Relaxed structures: P63/mmc Dy(0001) on Im-3m V(111)

4 cells of Dy(0001) on 3 of V(111), with [2-1-10] along [1-21]; the film is strained by +0.8% and +0.8% in the plane and −0.6% along its normal. The learned potential PET-MAD placed the film on the substrate, for up to three pairs of terminations. DFT then relaxed up to 6 Å on each side of the interface, with the rest of the substrate held and the rest of the film rigid, and the same atoms of each slab alone.

The interface (Dy20V42), relaxed in r2SCAN+rVV10:
62
Lattice="0 7.2968 0 -6.3192 -3.6484 0 0 0 38.4" pbc="T T F"
V -6.311 -1.221 7.182
V -4.205 2.427 7.182
V -2.098 6.075 7.182
V -4.204 -0.007 7.967
V -6.311 3.641 7.967
V -2.098 3.641 7.967
V -6.313 1.209 8.548
V -2.1 1.209 8.548
V -4.207 4.857 8.548
V -6.315 -1.219 9.485
V -4.209 2.43 9.485
V -2.102 6.078 9.485
V -4.21 -0.002 10.362
V -6.316 3.646 10.362
V -2.103 3.646 10.362
V -6.318 1.215 11.233
V -2.106 1.215 11.233
V -4.212 4.863 11.233
V -2.106 -1.216 12.074
V -4.213 2.432 12.074
V 0 2.432 12.074
V -4.211 0.006 12.888
V -2.112 3.651 12.878
V 0.001 7.295 12.887
V -2.12 1.216 13.759
V -4.21 4.863 13.765
V -0.001 4.881 13.76
V -0.006 2.439 14.581
V -2.11 -1.21 14.668
V -4.218 2.439 14.677
V -4.212 0.011 15.466
V -0.002 0.001 15.465
V -2.119 3.658 15.464
V -2.176 1.186 16.42
V -4.156 4.835 16.419
V -0.002 4.947 16.42
V -0.011 2.443 17.048
V -2.103 -1.206 17.216
V -4.215 2.434 17.25
V -4.397 -0.138 17.821
V -0.003 0.238 17.822
V -1.908 3.56 17.82
Dy -2.776 0.82 19.67
Dy -3.53 4.491 19.675
Dy -0.007 5.655 19.672
Dy -0.002 2.443 20.072
Dy -4.208 2.439 22.631
Dy -4.179 -1.135 22.676
Dy -1.002 0.555 22.674
Dy -1.127 4.256 22.676
Dy -6.313 -1.205 25.408
Dy -3.154 0.619 25.408
Dy -6.313 2.444 25.408
Dy -3.154 4.268 25.408
Dy -4.203 -1.208 28.252
Dy -1.044 0.617 28.252
Dy -4.203 2.441 28.252
Dy -1.044 4.265 28.252
Dy -6.31 -1.218 30.979
Dy -3.15 0.606 30.979
Dy -6.31 2.43 30.979
Dy -3.15 4.255 30.979

The strained slab of P63/mmc Dy(0001) alone (Dy20), relaxed in r2SCAN+rVV10:
20
Lattice="0 7.2968 0 -6.3192 -3.6484 0 0 0 25.6" pbc="T T F"
Dy -6.312 -1.22 7.302
Dy -3.152 0.604 7.298
Dy -6.313 2.43 7.296
Dy -3.152 4.254 7.296
Dy -4.205 -1.216 10.007
Dy -1.046 0.609 10.007
Dy -4.206 2.433 10.005
Dy -1.046 4.258 10.007
Dy -6.31 -1.207 12.808
Dy -3.151 0.617 12.808
Dy -6.31 2.441 12.808
Dy -3.151 4.265 12.808
Dy -4.201 -1.21 15.652
Dy -1.041 0.614 15.652
Dy -4.201 2.438 15.652
Dy -1.041 4.262 15.652
Dy -6.307 -1.221 18.378
Dy -3.148 0.604 18.378
Dy -6.307 2.428 18.378
Dy -3.148 4.252 18.378
